Computed properties of CdIn2SnAs3P (P1)

This crystal was derived from CdIn2SnAs4 (I-42m; itself a constructed crystal) by replacing 25% of the As by P in an ordered pattern, then rearranging the Cd and In atoms into a pattern of space group P1.

How was it computed?
The geometry is from r2SCAN (VASP, 450 eV cutoff). Values from PBEsol (VASP) and the machine-learned potential PET-OMAD-S follow a separate relaxation.

Computing times, on virtual CPUs of a shared Intel Xeon server
Method | k-points | One run
r2SCAN (VASP) | 4×4×3 | not given
r2SCAN (GPAW) | 4×4×3 | 20 min on 8 CPUs
PBEsol (VASP) | 4×4×3 | not given
HSE06 (VASP) | 2×2×2 | not given
PET-OMAD-S | n/a | under 1 s on 1 CPU
One run is the wall time to compute the 16-atom cell from scratch, at fixed geometry with those k-points, plus any analysis of its bands, orbitals and charges, which differs between methods.

The formation energy's elemental references include orthorhombic P.

Where are the atoms?
The crystal is triclinic (P1). Its primitive cell in POSCAR format:
CdIn2SnAs3P
1.0
-3.038 -3.0247 -6.0232
-3.0343 -3.0415 6.0297
-6.0724 6.0664 -0.0104
P As Cd In Sn
2 6 2 4 2
Direct
0.6232 0.3794 0.7549
0.1273 0.8744 0.2537
0.625 0.8779 0.9971
0.1212 0.3681 0.5003
0.6234 0.3709 0.2464
0.127 0.877 0.747
0.1238 0.3714 0.9974
0.6278 0.8795 0.5016
0.0009 0.9897 0.0064
0.5019 0.0121 0.7509
0.5049 0.5018 0.5064
0.0065 0.5085 0.2475
0.4939 0.9874 0.2483
0.9918 0.5045 0.7509
0.4997 0.5086 0.9949
0.0016 0.9887 0.4962

What is known of its stability?
At 0 K, PET-OMAD-S finds no imaginary vibration at the zone centre. In r2SCAN another ordering, of space group Cm, lies 10 meV/atom lower.

What does the calculation predict?
Method | Formation energy (eV/atom) | Volume per atom (Å³) | Bulk modulus (GPa)
r2SCAN | −0.277 | 27.75 | n/a
PBEsol | −0.129 | 27.41 | n/a
PET-OMAD-S | −0.134 | 27.39 | 54

It has no band gap in r2SCAN.